Relaxed crystal structures

MgZn2O3 (Imm2), relaxed in r2SCAN:
{"group": "Imm2", "cell": {"a": 3.231, "b": 9.662, "c": 4.536}, "sites": [["Mg", "2a", 0, 0, 0], ["Zn", "4d", 0, 0.3333, 0.9961], ["O", "2b", 0, 0.5, 0.7443], ["O", "4d", 0, 0.1656, 0.7481]]}
